Relaxed point defects in GaN (Fm-3m)

Each is one defect in a periodic cell, named by the atoms that it adds and removes. Nearby atoms may have rearranged, and its site needn't be the most stable one. Unless it was free, the lattice is the bulk crystal's, which may come from another functional.

Ga in place of one N atom (Ga40N38, charge +4), loosely relaxed in r2SCAN:
78
Lattice="-6.3251 4.2167 6.3251 -6.3251 -6.3251 4.2167 6.3251 4.2167 6.3251" pbc="T T T"
N -2.116 -2.124 2.129
Ga -2.137 -0.032 2.121
N 0.011 0.023 2.117
Ga -4.217 -4.217 3.933
Ga -6.326 -6.309 4.224
Ga -2.106 -2.114 4.231
Ga -4.215 0.044 4.188
N -2.117 0.016 4.221
Ga 0.001 0.011 4.196
N -4.216 2.14 4.24
N 0.038 2.119 4.172
N -4.216 -2.142 4.252
Ga -2.141 2.123 4.252
Ga 2.109 2.118 4.505
Ga -6.62 -4.211 6.322
Ga -4.212 -4.221 6.33
N -6.314 -2.125 6.312
N -2.116 -2.125 6.312
Ga -4.216 -1.819 6.314
Ga -6.362 0.041 6.304
Ga -2.069 0.041 6.304
N 0.012 0.021 6.302
N -4.215 0.079 6.323
N -6.336 2.125 6.332
Ga -4.216 2.106 6.307
N -2.095 2.127 6.331
N 0.011 4.216 6.332
N 4.208 4.216 6.331
Ga -0.029 2.128 6.366
N 2.109 2.129 6.401
N -4.216 4.254 6.38
N -8.443 -2.104 8.425
Ga -6.326 -2.121 8.421
N -4.216 -2.141 8.375
Ga -2.105 -2.121 8.42
Ga -8.403 -0.017 8.392
N -6.337 -0.015 8.425
Ga -4.215 0.003 8.447
N -2.095 -0.013 8.423
Ga -0.029 -0.017 8.392
N -4.216 2.031 8.433
Ga -6.363 2.071 8.45
Ga 2.109 2.131 8.431
Ga -4.217 3.927 8.439
N -2.119 4.241 8.442
Ga 0.033 4.185 8.446
Ga -2.069 2.072 8.45
N 0.009 2.094 8.455
N 2.111 4.209 8.458
Ga -8.432 -2.092 10.55
Ga -6.287 -0.011 10.504
N -4.215 -0.028 10.517
Ga -2.143 -0.01 10.504
N -6.312 2.097 10.534
N -2.12 2.098 10.534
Ga -2.108 4.228 10.521
N 0.012 4.234 10.545
N -4.216 4.26 10.5
N -2.144 6.334 10.498
Ga -4.215 -2.077 10.585
N -8.47 -0.005 10.584
N 0.036 -0.003 10.581
Ga -4.216 2.068 10.566
Ga 0 2.103 10.557
Ga 0.036 6.34 10.578
Ga -8.133 0.006 12.648
N -6.235 0.003 12.649
Ga -4.215 0.002 12.649
N -2.195 0.004 12.65
Ga -6.29 2.148 12.635
N -4.216 2.122 12.623
Ga -2.141 2.148 12.635
Ga -4.215 4.199 12.649
N -2.117 4.237 12.625
Ga -2.077 6.344 12.691
N -6.313 2.112 14.749
Ga -4.216 2.082 14.716
N -4.215 4.201 14.683

Ga in place of one N atom (Ga40N38, charge -2), loosely relaxed in r2SCAN:
78
Lattice="-6.3251 4.2167 6.3251 -6.3251 -6.3251 4.2167 6.3251 4.2167 6.3251" pbc="T T T"
N -2.154 -2.131 2.079
N -0.101 -0.108 2.101
Ga -2.123 -0.038 2.1
Ga -4.209 -4.245 4.06
N -4.226 -1.998 4.129
Ga -6.319 -6.313 4.227
Ga -2.12 -2.126 4.228
Ga -4.221 0.004 4.181
N -2.111 -0.013 4.2
Ga 0.003 0.004 4.193
N -4.226 2.031 4.156
Ga -2.127 2.102 4.243
N -0.102 2.093 4.326
Ga 2.091 2.134 4.364
N -4.227 4.113 6.204
Ga -6.482 -4.221 6.319
Ga -4.228 -4.225 6.327
N -6.433 -2.014 6.334
Ga -4.213 -1.966 6.297
N -2.024 -2.016 6.331
Ga -6.358 0.01 6.307
N -4.227 -0.006 6.313
Ga -2.085 0.011 6.306
N 0.032 0.011 6.336
N -6.293 2.078 6.343
Ga -4.222 2.088 6.33
N -2.159 2.076 6.34
Ga -0.032 2.114 6.339
N 2.108 2.102 6.308
N 2.104 4.225 8.346
N -8.434 -2.127 8.437
Ga -6.327 -2.128 8.416
Ga -2.119 -2.128 8.42
Ga -8.417 -0.014 8.404
N -6.294 0.022 8.413
Ga -4.223 0.011 8.424
N -2.147 0.019 8.405
Ga -0.023 -0.016 8.408
Ga -6.359 2.085 8.442
N -4.221 2.098 8.434
Ga -2.08 2.083 8.441
N 0.035 2.083 8.394
Ga 2.104 2.111 8.416
N -2.019 4.11 8.42
Ga 0.005 4.179 8.425
N -4.222 -2.006 8.542
Ga -4.216 4.058 8.466
N -8.364 0.003 10.422
N -0.09 0.004 10.431
Ga -8.448 -2.097 10.548
N -6.342 -2.097 10.526
Ga -4.222 -2.081 10.543
N -2.099 -2.103 10.526
Ga -6.327 -0.005 10.507
Ga -2.121 -0.004 10.504
N -2.096 2.106 10.547
Ga -2.118 4.219 10.519
N -0.012 4.201 10.521
N -4.216 0.064 10.593
N -6.344 2.103 10.553
Ga -4.221 2.083 10.569
Ga 0.005 2.09 10.559
N -4.219 4.075 10.613
N -2.009 6.308 10.631
Ga 0.01 6.32 10.57
N -6.334 -0.006 12.636
Ga -4.222 -0.007 12.644
N -2.112 -0.01 12.644
Ga -6.322 2.132 12.647
Ga -2.129 2.134 12.648
Ga -8.293 -0.006 12.662
N -4.22 2.087 12.723
Ga -4.223 4.207 12.652
N -2.151 4.234 12.666
Ga -2.09 6.331 12.659
Ga -4.223 2.073 14.744
N -6.341 2.092 14.757
N -4.227 4.216 14.753

Ga in place of one N atom (Ga40N38, charge +3, atomic moments summing to 0.8 μB), loosely relaxed in r2SCAN:
78
Lattice="-6.3251 4.2167 6.3251 -6.3251 -6.3251 4.2167 6.3251 4.2167 6.3251" pbc="T T T"
N -2.128 -2.14 2.132
Ga -2.138 -0.041 2.12
N -0.04 -0.014 2.114
Ga -4.234 -4.251 3.957
Ga -2.114 -2.118 4.237
Ga -4.217 0.028 4.192
N -2.119 0.013 4.222
Ga 0.008 0.013 4.192
N -4.221 2.116 4.209
Ga -2.137 2.122 4.242
N 0.036 2.123 4.159
N -4.219 -2.151 4.262
Ga 2.124 2.151 4.476
Ga -6.611 -4.23 6.308
Ga -4.213 -4.219 6.326
N -6.324 -2.125 6.316
N -2.066 -2.089 6.316
Ga -6.356 0.031 6.304
Ga -2.065 0.038 6.304
N 0.023 0.037 6.299
N -4.222 0.066 6.32
N -6.337 2.114 6.339
Ga -4.215 2.1 6.296
N -2.086 2.123 6.321
N -4.222 4.174 6.3
N 0.008 4.21 6.331
N 4.21 4.214 6.335
Ga -4.197 -1.851 6.356
Ga -0.019 2.128 6.361
N 2.115 2.124 6.381
N -8.441 -2.097 8.425
Ga -6.326 -2.116 8.42
Ga -2.098 -2.106 8.428
Ga -8.413 -0.014 8.397
N -6.346 -0.009 8.435
N -2.094 0 8.417
Ga -0.029 -0.012 8.397
N -4.209 2.046 8.436
Ga -6.367 2.076 8.45
Ga 2.109 2.121 8.431
Ga -4.233 3.961 8.398
N -2.108 4.239 8.439
Ga 0.029 4.187 8.443
N -4.21 -2.06 8.456
Ga -4.216 0.013 8.459
Ga -2.073 2.081 8.451
N 0.009 2.097 8.455
N 2.112 4.191 8.454
Ga -8.433 -2.096 10.549
Ga -0.007 -2.105 10.542
Ga -6.292 -0.01 10.515
N -4.21 -0.004 10.549
Ga -2.138 -0.007 10.505
N -6.311 2.099 10.533
N -2.116 2.103 10.539
Ga -2.114 4.227 10.516
N 0.009 4.226 10.542
N -4.213 4.265 10.492
N -2.099 6.34 10.521
Ga -4.212 -2.068 10.575
N -8.469 -0.01 10.597
N -0.007 -0.01 10.56
Ga -4.214 2.082 10.562
Ga 0.007 2.102 10.562
Ga 0.031 6.336 10.578
N -6.24 -0.003 12.64
Ga -4.215 0.001 12.65
N -4.218 2.139 12.627
Ga -2.139 2.146 12.639
Ga -6.289 2.155 12.637
Ga -4.216 4.212 12.648
N -2.116 4.234 12.626
Ga -8.141 0.022 12.662
N -2.19 0.008 12.659
Ga -2.077 6.34 12.684
N -6.315 2.115 14.745
Ga -4.219 2.074 14.724
N -4.221 4.207 14.7

Ga in place of one N atom (Ga40N38, charge -1, atomic moments summing to 0.8 μB), loosely relaxed in r2SCAN:
78
Lattice="-6.3251 4.2167 6.3251 -6.3251 -6.3251 4.2167 6.3251 4.2167 6.3251" pbc="T T T"
N -2.14 -2.138 2.087
N -0.102 -0.054 2.103
Ga -2.136 -0.041 2.098
Ga -4.224 -4.247 4.055
N -4.224 -1.998 4.135
Ga -6.322 -6.32 4.221
Ga -2.122 -2.121 4.227
Ga -4.222 0.002 4.181
N -2.114 -0.013 4.21
Ga 0.002 0.001 4.195
N -4.224 2.029 4.178
Ga -2.138 2.099 4.246
N -0.099 2.095 4.253
Ga 2.106 2.134 4.373
N -4.223 4.109 6.21
Ga -6.552 -4.221 6.32
Ga -4.225 -4.225 6.334
N -6.429 -2.069 6.328
N -2.019 -2.066 6.327
Ga -4.22 -1.961 6.298
Ga -6.362 0.005 6.308
N -4.225 -0.007 6.333
Ga -2.081 0.006 6.309
N 0.02 0.019 6.326
N -6.314 2.087 6.347
Ga -4.221 2.085 6.32
N -2.129 2.086 6.342
Ga -0.031 2.114 6.331
N 2.106 2.09 6.307
N 2.103 4.21 8.345
N -8.435 -2.112 8.437
Ga -6.327 -2.124 8.418
Ga -2.116 -2.123 8.419
Ga -8.419 -0.014 8.415
N -6.323 0.01 8.41
Ga -4.222 0.013 8.431
N -2.123 0.011 8.404
Ga -0.027 -0.015 8.413
Ga -6.363 2.088 8.44
N -4.22 2.096 8.412
Ga -2.079 2.089 8.44
N 0.02 2.08 8.409
Ga 2.104 2.112 8.419
N -2.019 4.164 8.426
Ga 0.016 4.176 8.424
N -4.222 -2 8.538
Ga -4.223 4.051 8.459
Ga -8.446 -2.102 10.546
N -6.341 -2.113 10.525
Ga -4.222 -2.08 10.54
N -2.103 -2.114 10.526
N -8.369 0.001 10.495
Ga -6.316 -0.004 10.504
Ga -2.132 -0.004 10.501
N -0.085 0.001 10.49
N -6.343 2.104 10.538
N -2.1 2.104 10.537
Ga -2.119 4.216 10.52
N -0.008 4.203 10.534
N -4.221 0.067 10.572
Ga -4.222 2.085 10.569
Ga 0.002 2.095 10.552
N -4.221 4.073 10.606
N -2.012 6.311 10.579
Ga 0.021 6.318 10.573
N -6.279 -0.006 12.638
Ga -4.222 -0.007 12.644
N -2.167 -0.008 12.641
Ga -6.306 2.138 12.648
Ga -2.139 2.138 12.649
Ga -4.221 4.203 12.648
Ga -8.222 -0.003 12.655
N -4.222 2.102 12.725
N -2.137 4.236 12.654
Ga -2.085 6.33 12.657
Ga -4.221 2.072 14.748
N -6.335 2.106 14.76
N -4.223 4.227 14.757
